Relaxed point defects in SrAl12O19 (P63/mmc)

Each is one defect in a periodic cell, named by the atoms that it adds and removes. Nearby atoms may have rearranged, and its site needn't be the most stable one. Unless it was free, the lattice is the bulk crystal's, which may come from another functional.

One interstitial Cu atom (Al72CuO114Sr6, charge +1), loosely relaxed in r2SCAN:
193
Lattice="8.3579 4.8255 0 0 9.6509 0 0 0 21.923" pbc="T T T"
Al 2.779 4.823 0
Al 8.332 4.824 -0.002
Cu 2.785 9.607 0
Al 5.588 9.651 -0.001
Al 0.026 6.463 0.583
Al 5.534 6.461 0.584
O 7.019 5.589 1.138
O 5.583 8.165 1.149
O 6.899 10.414 1.138
O 1.217 0.776 1.207
O 5.569 3.233 1.222
O 2.78 3.397 1.205
O 1.49 5.6 1.151
O 4.069 5.601 1.151
O 8.348 8.058 1.221
O 4.345 10.429 1.208
O 8.334 12.991 1.151
O 2.781 8.092 1.418
Al 2.779 1.672 1.842
Al 6.938 4.023 2.404
Al 1.365 4.092 2.362
Al 4.195 4.092 2.362
Al 8.3 6.441 2.378
Al 2.78 6.523 2.399
Al 1.37 8.818 2.414
Al 4.19 8.818 2.415
Al 6.981 8.849 2.403
Al 5.618 11.267 2.38
O 1.474 2.397 3.146
O 4.086 2.397 3.148
O 2.781 9.834 3.169
O 0.004 4.804 3.289
O 5.557 4.803 3.289
O 8.334 4.834 3.296
O 2.78 4.87 3.324
O 1.396 7.271 3.341
O 4.165 7.271 3.34
O 7.002 7.265 3.297
O 5.585 9.659 3.296
O 6.916 12.091 3.298
Al 5.58 6.447 4.22
Al 8.339 11.272 4.221
Al 2.78 1.628 4.357
Al 2.78 4.846 5.347
O 1.511 0.894 5.518
O 2.781 3.091 5.492
Sr 5.598 3.252 5.531
O 1.259 5.704 5.507
O 4.302 5.703 5.507
O 6.835 5.71 5.52
O 5.578 7.908 5.53
Sr 2.778 8.001 5.544
Sr 8.321 8.077 5.531
O 4.049 10.546 5.518
O 7.084 10.535 5.52
O 8.342 12.734 5.531
Al 8.35 4.833 5.621
Al 5.569 9.659 5.617
Al 5.562 6.436 6.81
Al 8.357 11.26 6.811
Al 2.781 1.62 6.866
O 1.364 2.429 7.732
O 4.197 2.429 7.732
O 2.781 4.826 7.723
O 5.571 4.804 7.731
O 8.356 4.831 7.682
O 1.41 7.253 7.729
O 4.151 7.253 7.729
O 6.979 7.252 7.733
O 2.781 9.629 7.73
O 8.349 9.629 7.73
O 5.564 9.656 7.682
O 6.94 12.078 7.734
Al 1.38 4.024 8.593
Al 4.182 4.025 8.593
Al 6.945 4.014 8.601
Al 2.781 6.441 8.592
Al 8.35 6.456 8.604
Al 1.403 8.835 8.602
Al 4.159 8.835 8.602
Al 6.975 8.84 8.601
Al 5.569 11.281 8.604
O 1.287 0.745 9.823
O 5.57 3.217 9.783
O 2.781 3.327 9.832
O 1.484 5.574 9.833
O 4.077 5.575 9.832
O 7.065 5.57 9.824
O 2.78 8.046 9.779
O 8.35 8.041 9.783
O 5.565 8.16 9.821
O 4.275 10.395 9.822
O 6.854 10.396 9.823
O 8.354 12.986 9.823
Al 2.781 1.608 10.343
Al 5.568 6.433 10.337
Al 8.351 11.258 10.336
Al 2.781 4.822 10.963
Al 8.354 4.823 10.964
Al 5.564 9.648 10.965
Al 2.78 8.036 11.585
Al 8.352 8.038 11.591
Al 5.567 12.864 11.591
O 1.485 4.072 12.094
O 4.076 4.072 12.094
O 2.78 6.317 12.094
O 8.354 6.311 12.101
O 5.57 6.43 12.143
O 1.287 8.9 12.1
O 4.272 8.899 12.097
O 6.857 8.9 12.097
O 5.565 11.139 12.098
O 2.781 11.25 12.147
O 8.349 11.255 12.142
O 7.063 13.726 12.099
Al 1.401 0.808 13.327
Al 2.781 3.204 13.333
Al 1.378 5.621 13.331
Al 4.182 5.621 13.331
Al 6.946 5.63 13.327
Al 5.569 8.022 13.329
Al 4.164 10.457 13.331
Al 6.969 10.454 13.332
Al 8.349 12.842 13.324
O 1.41 2.393 14.197
O 2.78 4.82 14.208
O 5.57 4.84 14.195
O 1.365 7.216 14.194
O 4.196 7.215 14.193
O 6.94 7.218 14.193
O 5.564 9.641 14.231
O 2.78 9.667 14.196
O 8.349 9.667 14.196
O 4.151 12.044 14.197
O 6.979 12.045 14.194
O 8.355 14.466 14.239
Al 2.782 8.027 15.06
Al 8.354 8.035 15.115
Al 5.563 12.858 15.116
Sr 2.781 1.64 16.371
O 1.26 3.94 16.416
O 4.302 3.94 16.416
Sr 5.595 6.397 16.38
O 2.779 6.554 16.429
O 8.342 6.563 16.397
O 1.51 8.748 16.408
O 4.048 8.749 16.418
O 7.086 8.76 16.414
Al 5.569 9.637 16.436
Sr 8.32 11.219 16.383
O 5.574 11.389 16.404
O 6.832 13.589 16.408
Al 8.349 14.462 16.358
Al 2.781 4.799 16.558
Al 2.776 8.012 17.567
Al 8.342 8.023 17.701
Al 5.576 12.851 17.702
O 1.395 2.374 18.583
O 0.003 4.84 18.633
O 2.779 4.774 18.601
O 5.556 4.842 18.632
O 8.333 4.811 18.608
O 6.915 7.204 18.623
O 5.585 9.637 18.595
O 4.164 12.024 18.586
O 7 12.031 18.624
O 1.471 7.246 18.771
O 4.086 7.247 18.775
O 2.779 9.462 18.753
Al 1.372 0.828 19.51
Al 2.778 3.12 19.527
Al 6.936 5.621 19.517
Al 5.619 8.026 19.54
Al 6.984 10.45 19.52
Al 4.185 10.478 19.512
Al 8.298 12.854 19.539
Al 1.365 5.552 19.558
Al 4.193 5.552 19.558
Al 2.778 7.972 20.077
O 2.78 11.197 20.512
O 2.778 6.25 20.715
O 5.567 6.416 20.698
O 1.207 8.873 20.7
O 4.356 8.878 20.697
O 8.349 11.238 20.698
O 1.49 4.044 20.771
O 4.069 4.045 20.771
O 7.017 4.06 20.777
O 8.331 6.306 20.763
O 6.898 8.884 20.773
O 5.587 11.132 20.76
Al 0.025 3.183 21.336
Al 5.535 12.835 21.337

One interstitial Cu atom (Al72CuO114Sr6, charge +3), loosely relaxed in r2SCAN:
193
Lattice="8.3579 4.8255 0 0 9.6509 0 0 0 21.923" pbc="T T T"
Al 2.724 1.591 0.513
Al 0.042 6.427 0.524
Al 5.57 6.364 0.546
O 4.123 10.237 0.913
O 6.958 10.292 0.937
O 5.568 8.106 1.044
O 0.012 3.183 1.15
O 1.512 5.545 1.122
O 4.083 5.543 1.143
O 1.251 10.372 1.129
O 2.8 3.28 1.165
O 7.053 5.541 1.153
O 2.754 7.988 1.153
O 8.333 12.937 1.183
O 5.573 3.313 1.286
Cu 5.538 11.297 1.887
Al 4.113 8.811 2.216
Al 7.014 8.817 2.221
Al 1.383 4.013 2.347
Al 2.808 6.425 2.349
Al 8.327 6.432 2.344
Al 1.401 8.832 2.342
Al 4.215 4.009 2.403
Al 6.924 13.639 2.42
O 5.562 9.71 2.963
O 4.171 7.284 3.227
O 6.969 7.287 3.227
O 2.802 9.648 3.204
O 8.332 9.652 3.205
O 1.329 2.43 3.253
O 2.785 4.806 3.294
O 5.569 4.804 3.332
O 1.457 7.256 3.258
O 0.003 9.635 3.32
O 4.274 12.031 3.374
O 6.898 12.052 3.433
Al 2.679 1.602 4.145
Al 0.116 6.43 4.156
Al 5.568 6.47 4.164
Al 5.597 10.983 4.175
Sr 2.821 8.04 5.442
Sr 8.32 8.044 5.441
Al 0.035 9.648 5.375
O 4.3 10.501 5.388
O 6.863 10.482 5.405
O 2.825 3.039 5.476
Al 2.761 4.821 5.528
O 1.196 5.662 5.49
O 4.284 5.731 5.514
O 6.872 5.732 5.5
O 5.574 7.891 5.533
O 1.598 10.493 5.477
O 8.355 12.696 5.489
Sr 5.585 3.55 5.756
Al 5.571 9.5 6.125
Al 2.747 1.679 6.846
Al 5.578 6.478 6.843
Al 0.047 6.51 6.853
O 0.006 0.027 7.683
O 1.339 2.48 7.687
O 4.218 2.452 7.715
O 2.786 4.851 7.651
O 1.457 7.303 7.695
O 4.174 7.312 7.739
O 6.979 7.313 7.735
O 2.841 9.677 7.699
O 8.312 9.679 7.706
O 6.934 12.104 7.718
O 5.576 4.852 7.764
O 5.575 9.674 7.836
Al 4.178 4.045 8.633
Al 6.981 4.049 8.633
Al 1.368 4.064 8.579
Al 2.799 6.479 8.593
Al 8.353 6.473 8.587
Al 1.42 8.894 8.575
Al 4.135 8.857 8.714
Al 7.015 8.855 8.713
Al 5.577 11.341 8.689
O 1.303 0.784 9.801
O 5.575 3.247 9.79
O 0.01 3.254 9.783
O 2.782 3.362 9.8
O 1.495 5.606 9.793
O 4.074 5.6 9.811
O 7.072 5.602 9.821
O 2.783 8.083 9.785
O 0.011 8.183 9.812
O 5.575 8.181 9.867
O 4.277 10.438 9.857
O 6.873 10.435 9.858
Al 2.776 1.648 10.373
Al 5.573 6.447 10.367
Al 0.018 6.469 10.372
Al 0.013 0.027 10.97
Al 2.779 4.852 10.969
Al 5.575 9.681 11.013
Al 0.002 3.237 11.618
Al 5.576 3.239 11.623
Al 2.787 8.066 11.619
O 0.002 1.512 12.092
O 1.493 4.102 12.083
O 4.077 4.095 12.082
O 7.074 4.096 12.091
O 2.786 6.341 12.083
O 1.295 8.93 12.092
O 4.28 8.927 12.114
O 6.867 8.925 12.114
O 5.575 11.167 12.119
O 2.784 1.631 12.158
O 5.572 6.443 12.154
O 0.007 6.454 12.157
Al 1.401 0.826 13.344
Al 2.783 3.222 13.341
Al 1.389 5.649 13.343
Al 4.187 5.648 13.338
Al 6.956 5.649 13.338
Al 0.005 8.045 13.34
Al 5.572 8.041 13.349
Al 4.164 10.475 13.353
Al 6.983 10.474 13.353
O 1.408 2.417 14.191
O 4.157 2.417 14.201
O 2.79 4.837 14.208
O 8.356 4.836 14.228
O 0.006 4.859 14.202
O 5.573 4.852 14.192
O 1.38 7.242 14.19
O 4.197 7.237 14.195
O 6.948 7.237 14.196
O 2.782 9.686 14.203
O 5.573 9.664 14.25
O 6.989 12.067 14.202
Al 0.004 3.223 15.116
Al 5.571 3.227 15.077
Al 2.783 8.046 15.115
Sr 2.75 1.592 16.362
O 0.01 1.748 16.407
O 1.269 3.943 16.419
O 4.305 3.952 16.436
O 6.834 3.95 16.43
Sr 0.036 6.413 16.362
Sr 5.569 6.458 16.353
O 2.772 6.571 16.412
O 1.514 8.764 16.412
O 4.049 8.764 16.408
O 7.093 8.766 16.407
Al 0.003 9.648 16.442
Al 5.571 9.641 16.396
O 5.57 11.403 16.416
Al 2.78 4.823 16.523
Al 5.571 12.852 17.584
Al 2.782 8.025 17.688
Al 8.352 8.025 17.688
O 1.411 2.393 18.623
O 2.77 4.808 18.588
O 1.365 7.217 18.627
O 4.202 7.159 18.593
O 6.935 7.165 18.598
O 0.006 9.633 18.594
O 5.568 9.615 18.555
O 2.782 9.668 18.61
O 8.352 9.668 18.616
O 5.568 4.678 18.788
O 4.26 12.094 18.763
O 6.873 12.094 18.769
Al 5.565 7.98 19.44
Al 2.74 3.195 19.523
Al 1.367 5.628 19.494
Al 4.158 5.628 19.53
Al 6.981 5.627 19.526
Al 0.035 8.025 19.523
Al 4.16 10.393 19.487
Al 6.972 10.394 19.493
Al 1.405 10.451 19.486
Al 5.566 12.838 20.15
O 2.746 1.594 20.65
O 4.04 4.058 20.718
O 0.025 6.42 20.661
O 5.569 6.393 20.672
O 4.271 8.825 20.665
O 6.862 8.839 20.68
O 5.56 11.068 20.685
O 7.09 13.707 20.725
O 1.481 4.06 20.76
O 2.782 6.29 20.75
O 8.35 6.293 20.756
O 1.295 8.884 20.768
Al 2.784 8.014 21.248
Al 8.349 8.017 21.243
Al 5.553 9.585 21.785
Al 2.818 4.773 21.896
Al 8.31 14.426 21.898

One interstitial Cu atom (Al72CuO114Sr6, charge -1), loosely relaxed in r2SCAN:
193
Lattice="8.3579 4.8255 0 0 9.6509 0 0 0 21.923" pbc="T T T"
Al 2.762 4.837 0.006
Al 8.318 4.859 0.034
Al 5.56 9.682 0.006
Al 5.296 6.605 0.543
Al 2.756 1.624 0.604
Al 8.34 11.293 0.604
Cu 2.48 8.228 0.889
O 1.202 0.918 1.078
O 6.948 5.65 1.106
O 8.172 12.991 1.078
O 5.521 3.221 1.223
O 2.734 3.334 1.157
O 4.036 5.45 1.236
O 1.459 5.591 1.156
O 8.339 8.1 1.223
O 5.666 8.272 1.236
O 4.254 10.433 1.156
O 6.847 10.457 1.157
Al 1.344 4.017 2.388
Al 4.169 4.028 2.4
Al 6.91 4.058 2.36
Al 8.307 6.478 2.36
Al 6.963 8.867 2.401
Al 5.559 11.319 2.388
Al 2.741 6.476 2.474
Al 4.129 8.88 2.474
Al 1.409 8.847 2.7
O 8.308 4.865 3.246
O 1.337 2.444 3.288
O 4.174 2.45 3.284
O 5.55 4.799 3.311
O 4.163 7.258 3.296
O 6.986 7.286 3.312
O 8.333 9.652 3.284
O 6.919 12.112 3.287
O 2.738 4.827 3.353
O 5.556 9.707 3.353
O 1.383 7.224 3.462
O 2.802 9.681 3.461
Al 2.757 1.678 4.238
Al 5.582 6.438 4.195
Al 8.292 11.264 4.239
Al 2.753 4.848 5.327
Al 5.543 9.681 5.328
O 2.762 3.103 5.516
Sr 5.556 3.244 5.484
O 4.273 5.722 5.508
O 6.82 5.722 5.544
O 5.546 7.928 5.508
Sr 8.335 8.055 5.485
O 7.06 10.546 5.516
O 1.478 0.911 5.567
O 1.227 5.685 5.55
Sr 2.791 8.049 5.576
O 4.056 10.585 5.55
O 8.315 12.755 5.567
Al 8.331 4.85 5.746
Al 2.783 1.632 6.823
Al 5.549 6.456 6.803
Al 8.343 11.262 6.822
O 5.564 4.822 7.747
O 8.346 4.84 7.718
O 4.15 7.262 7.75
O 6.971 7.259 7.747
O 1.367 2.437 7.759
O 4.182 2.44 7.76
O 2.777 4.841 7.763
O 1.402 7.264 7.753
O 2.774 9.642 7.753
O 8.343 9.646 7.76
O 5.561 9.663 7.762
O 6.938 12.086 7.759
Al 1.375 4.034 8.601
Al 4.177 4.032 8.601
Al 6.929 4.02 8.62
Al 2.778 6.455 8.609
Al 8.347 6.477 8.62
Al 1.406 8.847 8.625
Al 4.164 8.855 8.608
Al 6.961 8.854 8.601
Al 5.559 11.281 8.601
O 1.286 0.754 9.843
O 5.566 3.232 9.797
O 7.064 5.58 9.843
O 2.782 8.052 9.796
O 8.349 8.052 9.797
O 8.354 12.998 9.843
O 2.777 3.34 9.863
O 1.485 5.589 9.863
O 4.08 5.586 9.859
O 5.567 8.163 9.859
O 4.267 10.407 9.862
O 6.861 10.413 9.863
Al 2.779 1.619 10.357
Al 5.571 6.443 10.355
Al 8.352 11.271 10.356
Al 0 0.008 10.98
Al 2.784 4.834 10.98
Al 5.57 9.66 10.98
Al 0.001 3.227 11.598
Al 5.569 3.222 11.598
Al 2.792 8.046 11.596
O 0.004 1.505 12.101
O 1.491 4.084 12.115
O 4.082 4.082 12.113
O 7.063 4.08 12.101
O 2.791 6.329 12.116
O 1.303 8.906 12.103
O 4.279 8.905 12.116
O 6.869 8.91 12.113
O 5.572 11.154 12.115
O 2.786 1.609 12.168
O 0.005 6.445 12.168
O 5.577 6.438 12.164
Al 4.196 5.635 13.348
Al 6.966 5.636 13.343
Al 5.582 8.036 13.348
Al 2.791 3.211 13.351
Al 1.39 5.638 13.352
Al 0.008 8.035 13.35
Al 1.409 10.462 13.35
Al 4.176 10.464 13.352
Al 6.978 10.465 13.351
O 1.42 2.403 14.213
O 4.164 2.404 14.212
O 2.793 4.831 14.223
O 0.006 4.853 14.212
O 5.584 4.85 14.208
O 1.383 7.229 14.223
O 4.212 7.227 14.219
O 6.956 7.227 14.209
O 0.009 9.653 14.197
O 2.796 9.674 14.222
O 5.577 9.653 14.222
O 6.993 12.056 14.213
Al 0.011 3.219 15.133
Al 2.802 8.041 15.12
Al 5.582 12.87 15.133
Sr 2.797 1.632 16.4
O 0.015 1.74 16.436
O 1.283 3.94 16.425
O 4.331 3.95 16.412
Sr 5.617 6.417 16.37
O 1.533 8.775 16.444
O 7.111 8.765 16.412
Sr 8.351 11.252 16.4
O 5.595 11.409 16.425
O 6.867 13.607 16.437
O 2.818 6.577 16.463
O 4.08 8.761 16.463
Al 2.807 4.81 16.58
Al 0.018 9.65 16.644
Al 5.604 9.654 16.581
Al 0.017 3.202 17.719
Al 2.776 8.058 17.668
Al 5.602 12.877 17.719
O 2.8 4.749 18.528
O 5.654 9.693 18.528
O 1.433 2.364 18.63
O 4.169 2.416 18.616
O 0.001 4.849 18.616
O 5.575 4.872 18.605
O 6.935 7.227 18.605
O 0.022 9.649 18.614
O 7.036 12.07 18.63
O 1.433 7.251 18.707
O 2.803 9.626 18.706
O 4.08 7.306 18.857
Al 2.782 3.171 19.544
Al 1.369 5.557 19.486
Al 4.203 5.555 19.548
Al 6.953 5.647 19.533
Al 5.658 8.075 19.548
Al 4.239 10.528 19.487
Al 7.012 10.497 19.544
Al 0.016 8.025 19.58
Al 1.425 10.466 19.58
Al 3.023 7.916 20.394
O 2.678 6.07 20.562
O 5.642 6.404 20.633
O 4.45 9.138 20.562
O 0.005 1.486 20.732
O 2.81 1.622 20.698
O 7.083 4.094 20.732
O 0.01 6.422 20.698
O 1.476 3.986 20.758
O 4.101 4.049 20.765
O 1.36 8.877 20.761
O 6.911 8.917 20.766
O 5.654 11.222 20.757
Al 5.608 3.254 21.35
Al 8.353 8.009 21.35
O 3.829 7.452 21.889

One interstitial Cu atom (Al72CuO114Sr6, atomic moments summing to 0.6 μB), loosely relaxed in r2SCAN:
193
Lattice="8.3579 4.8255 0 0 9.6509 0 0 0 21.923" pbc="T T T"
Al 2.911 1.691 0.604
Al 5.604 6.433 0.569
Al 8.303 11.349 0.556
O 7.199 5.804 0.97
O 0.394 8.185 0.955
O 1.407 0.831 1.078
O 5.041 2.943 1.129
O 1.478 5.613 1.137
O 0.012 3.28 1.181
O 2.677 3.393 1.163
O 4.108 5.57 1.175
O 2.885 8.024 1.186
O 5.596 8.147 1.151
O 4.275 10.291 1.163
O 6.863 10.377 1.192
Cu 6.811 13.488 1.371
Al 0.021 1.645 2.277
Al 1.359 4.03 2.331
Al 2.77 6.468 2.329
Al 4.173 8.826 2.343
Al 6.986 8.824 2.341
Al 1.455 8.858 2.288
Al 4.185 3.982 2.389
Al 5.538 11.291 2.376
O 0.117 9.717 3.133
O 6.984 7.233 3.241
O 1.406 7.264 3.249
O 1.356 2.447 3.26
O 4.18 2.415 3.346
O 2.777 4.845 3.312
O 5.578 4.77 3.328
O 4.14 7.252 3.265
O 2.803 9.613 3.266
O 5.58 9.64 3.323
O 8.352 9.61 3.27
O 6.921 12.1 3.33
Al 7.159 4.139 3.9
Al 0.021 6.381 4.143
Al 5.531 6.475 4.143
Al 2.744 1.591 4.164
Al 2.76 4.845 5.249
O 6.913 5.484 5.34
Al 5.572 9.622 5.255
O 8.207 12.894 5.347
Sr 0.01 3.195 5.426
Sr 2.767 8.066 5.429
O 2.745 3.089 5.502
O 4.297 5.698 5.482
O 1.251 5.764 5.47
O 5.613 7.852 5.47
O 4.045 10.489 5.506
O 7.084 10.523 5.481
O 1.511 0.875 5.552
Sr 5.316 3.071 5.711
Al 0.067 0.038 5.999
Al 2.753 1.591 6.819
Al 5.468 6.435 6.81
Al 8.306 11.175 6.806
O 1.339 2.395 7.738
O 2.761 4.817 7.727
O 5.552 4.787 7.711
O 6.959 7.185 7.682
O 1.342 7.262 7.683
O 4.102 7.253 7.702
O 2.742 9.616 7.74
O 5.551 9.635 7.725
O 8.332 9.581 7.701
O 6.918 12.069 7.71
O 4.159 2.404 7.758
O 8.335 4.814 7.76
Al 1.366 4 8.584
Al 4.151 4.018 8.619
Al 2.734 6.434 8.566
Al 4.146 8.837 8.585
Al 6.939 8.805 8.565
Al 5.553 11.239 8.618
Al 6.897 3.984 8.653
Al 8.33 6.47 8.663
Al 1.409 8.807 8.663
O 1.271 0.735 9.836
O 5.552 3.207 9.778
O 2.76 3.32 9.831
O 1.46 5.571 9.811
O 4.066 5.568 9.82
O 7.042 5.559 9.827
O 2.755 8.021 9.769
O 8.323 8.029 9.768
O 5.552 8.132 9.811
O 4.254 10.384 9.83
O 6.853 10.391 9.819
O 8.333 12.972 9.827
Al 2.771 1.601 10.366
Al 5.547 6.424 10.37
Al 8.336 11.245 10.37
Al 2.766 4.826 10.97
Al 8.342 4.818 10.996
Al 5.561 9.635 10.97
Al 5.559 3.211 11.611
Al 2.776 8.035 11.602
Al 8.346 8.039 11.601
O 1.476 4.075 12.077
O 4.072 4.076 12.078
O 7.052 4.072 12.092
O 2.775 6.319 12.078
O 8.349 6.319 12.088
O 1.288 8.898 12.089
O 4.266 8.892 12.076
O 6.859 8.896 12.077
O 5.566 11.141 12.077
O 2.78 1.605 12.156
O 5.568 6.43 12.158
O 8.351 11.259 12.158
Al 1.405 0.812 13.36
Al 2.787 3.21 13.351
Al 1.384 5.634 13.353
Al 4.186 5.634 13.352
Al 6.955 5.638 13.361
Al 0.001 8.031 13.362
Al 5.571 8.033 13.354
Al 4.172 10.461 13.351
Al 6.971 10.46 13.352
O 0.003 0.003 14.203
O 1.411 2.409 14.197
O 4.171 2.409 14.195
O 0 4.842 14.194
O 2.786 4.827 14.18
O 5.572 4.842 14.199
O 1.383 7.23 14.203
O 4.193 7.23 14.194
O 6.952 7.234 14.203
O 2.792 9.668 14.197
O 5.573 9.651 14.179
O 6.98 12.055 14.198
Al 0.011 3.228 15.147
Al 5.581 3.221 15.147
Al 2.801 8.046 15.147
O 0.029 1.774 16.431
O 1.296 3.98 16.438
O 4.319 3.959 16.441
Sr 0.027 6.441 16.414
Sr 5.593 6.45 16.414
O 2.819 6.584 16.444
O 1.551 8.786 16.429
O 4.096 8.779 16.437
O 7.115 8.797 16.442
Sr 2.826 11.28 16.414
O 5.59 11.409 16.441
O 6.87 13.615 16.426
Al 2.813 4.841 16.649
Al 0.034 9.669 16.581
Al 5.601 9.663 16.646
Al 0.046 3.24 17.73
Al 5.614 3.241 17.731
Al 2.831 8.064 17.73
O 0.075 0.043 18.532
O 1.494 2.443 18.63
O 2.828 4.854 18.619
O 5.61 4.889 18.622
O 1.421 7.244 18.647
O 6.985 7.258 18.649
O 2.861 9.719 18.624
O 5.618 9.659 18.608
O 7.033 12.064 18.631
O 0.04 4.859 18.659
O 4.231 7.246 18.663
O 4.223 12.084 18.663
Al 1.48 0.854 19.483
Al 2.858 3.224 19.545
Al 1.409 5.663 19.535
Al 4.25 5.656 19.541
Al 7.011 5.662 19.48
Al 5.608 8.035 19.536
Al 0.048 8.066 19.485
Al 4.219 10.497 19.535
Al 7.027 10.488 19.533
O 7.187 4.173 20.611
O 0.107 1.551 20.682
O 0.044 6.437 20.671
O 5.6 6.459 20.692
O 1.395 8.975 20.669
O 5.614 11.114 20.736
O 2.877 11.309 20.713
O 1.539 4.106 20.757
O 4.134 4.118 20.763
O 2.821 6.34 20.778
O 4.32 8.911 20.759
O 6.902 8.91 20.777
Al 0.049 3.239 21.281
Al 2.816 8.068 21.287
Al 5.686 12.859 21.315
Al 0.13 0.075 21.833
Al 2.807 4.849 21.917
Al 5.598 9.649 21.916

One interstitial Cu atom (Al72CuO114Sr6, charge +2, atomic moments summing to 1 μB), loosely relaxed in r2SCAN:
193
Lattice="8.3579 4.8255 0 0 9.6509 0 0 0 21.923" pbc="T T T"
Al 2.779 4.822 -0.001
Al 8.315 4.825 0.004
Cu 2.779 9.649 -0.002
Al 0.022 6.476 0.578
Al 5.533 6.473 0.577
O 1.494 5.626 1.145
O 4.061 5.625 1.145
O 7.024 5.609 1.131
O 5.574 8.178 1.141
O 6.884 10.438 1.124
O 8.339 13.004 1.15
O 1.262 0.796 1.181
O 5.563 3.241 1.228
O 2.776 3.418 1.217
O 8.348 8.072 1.228
O 4.273 10.437 1.159
O 2.776 8.191 1.347
Al 2.772 1.725 1.902
Al 6.939 4.046 2.409
Al 1.362 4.119 2.373
Al 4.191 4.117 2.372
Al 2.776 6.534 2.381
Al 8.289 6.468 2.378
Al 4.195 8.848 2.422
Al 1.357 8.85 2.427
Al 6.973 8.871 2.405
Al 5.624 11.295 2.373
O 4.086 2.41 3.148
O 1.467 2.415 3.156
O 5.575 9.693 3.247
O 2.777 9.852 3.176
O 5.555 4.827 3.287
O 2.777 4.893 3.322
O 8.334 4.866 3.262
O 1.407 7.296 3.316
O 4.147 7.296 3.313
O 6.99 7.29 3.297
O 8.354 9.656 3.284
O 6.92 12.114 3.298
Al 5.573 6.469 4.222
Al 8.339 11.293 4.223
Al 2.779 1.633 4.386
Al 2.779 4.86 5.393
O 1.508 0.9 5.534
O 2.782 3.101 5.499
Sr 5.601 3.262 5.53
O 1.254 5.724 5.503
O 4.302 5.726 5.503
O 6.839 5.726 5.526
O 5.571 7.93 5.532
Sr 2.777 8.018 5.545
Sr 8.313 8.088 5.528
O 7.076 10.548 5.527
O 4.051 10.551 5.534
O 8.344 12.753 5.532
Al 8.347 4.848 5.719
Al 5.567 9.674 5.73
Al 5.562 6.445 6.814
Al 8.356 11.269 6.814
Al 2.78 1.627 6.883
O 1.362 2.434 7.738
O 4.199 2.433 7.739
O 2.781 4.832 7.705
O 5.571 4.809 7.73
O 8.355 4.836 7.689
O 1.41 7.26 7.731
O 4.152 7.261 7.732
O 6.979 7.259 7.738
O 2.781 9.634 7.741
O 8.347 9.635 7.732
O 5.564 9.661 7.692
O 6.939 12.084 7.739
Al 1.38 4.031 8.592
Al 4.181 4.031 8.592
Al 6.939 4.017 8.612
Al 2.781 6.445 8.591
Al 8.349 6.467 8.616
Al 1.406 8.837 8.615
Al 4.155 8.836 8.618
Al 6.981 8.842 8.614
Al 5.57 11.292 8.619
O 1.285 0.748 9.825
O 5.57 3.22 9.79
O 2.781 3.333 9.828
O 1.488 5.575 9.828
O 4.075 5.575 9.828
O 7.065 5.572 9.825
O 2.78 8.047 9.787
O 8.349 8.045 9.79
O 5.565 8.163 9.825
O 4.277 10.398 9.827
O 6.854 10.397 9.827
O 8.355 12.989 9.823
Al 2.781 1.612 10.337
Al 5.566 6.433 10.331
Al 8.354 11.259 10.331
Al 2.781 4.822 10.963
Al 8.354 4.822 10.963
Al 5.565 9.648 10.967
Al 2.782 8.033 11.591
Al 8.353 8.038 11.597
Al 5.566 12.862 11.597
O 1.488 4.071 12.099
O 4.074 4.07 12.099
O 2.782 6.311 12.099
O 8.355 6.307 12.103
O 5.571 6.424 12.137
O 1.286 8.898 12.101
O 4.276 8.897 12.103
O 6.855 8.898 12.104
O 5.565 11.133 12.105
O 2.781 11.25 12.141
O 8.35 11.25 12.137
O 7.065 13.723 12.101
Al 2.781 3.198 13.334
Al 1.379 5.615 13.333
Al 4.183 5.615 13.333
Al 6.939 5.628 13.314
Al 5.571 8.007 13.318
Al 1.408 10.459 13.311
Al 4.159 10.457 13.319
Al 6.978 10.451 13.322
Al 8.35 12.829 13.309
O 1.41 2.385 14.193
O 2.781 4.813 14.224
O 5.573 4.835 14.194
O 1.364 7.212 14.186
O 4.2 7.21 14.189
O 6.941 7.21 14.19
O 5.565 9.634 14.241
O 2.78 9.662 14.187
O 8.349 9.661 14.196
O 4.152 12.037 14.196
O 6.981 12.038 14.189
O 8.356 14.46 14.235
Al 2.782 8.018 15.043
Al 8.357 8.026 15.112
Al 5.564 12.851 15.111
Al 8.351 14.447 16.208
Al 5.571 9.622 16.263
Sr 2.78 1.628 16.377
O 1.26 3.918 16.419
O 4.307 3.923 16.419
Sr 5.605 6.381 16.393
O 2.777 6.543 16.422
O 8.349 6.541 16.393
O 1.508 8.741 16.391
O 4.05 8.743 16.395
O 7.084 8.744 16.403
Sr 8.319 11.21 16.391
O 5.574 11.372 16.397
O 6.841 13.575 16.398
Al 2.782 4.784 16.506
Al 2.778 8.009 17.537
Al 8.346 8.001 17.7
Al 5.578 12.83 17.7
O 1.41 2.349 18.61
O 0.005 4.817 18.635
O 2.782 4.752 18.601
O 5.563 4.814 18.639
O 6.925 7.18 18.624
O 5.582 9.605 18.637
O 4.152 12 18.606
O 6.998 12.008 18.624
O 2.781 9.443 18.744
O 8.343 14.428 18.668
O 1.473 7.235 18.773
O 4.091 7.229 18.765
Al 1.365 0.796 19.499
Al 2.782 3.112 19.539
Al 1.37 5.527 19.549
Al 4.195 5.525 19.549
Al 6.944 5.598 19.516
Al 5.626 8.001 19.54
Al 4.2 10.445 19.492
Al 6.98 10.424 19.51
Al 8.294 12.827 19.548
Al 2.786 7.919 20.02
O 2.784 11.106 20.574
O 2.783 6.228 20.707
O 5.568 6.399 20.691
O 4.3 8.853 20.732
O 8.356 11.228 20.692
O 1.496 4.02 20.777
O 4.065 4.018 20.777
O 8.342 6.293 20.775
O 1.286 8.86 20.759
O 6.891 8.863 20.782
O 5.579 11.115 20.764
O 7.033 13.683 20.793
Al 0.023 3.171 21.342
Al 5.537 12.818 21.341
Al 5.602 9.645 21.915
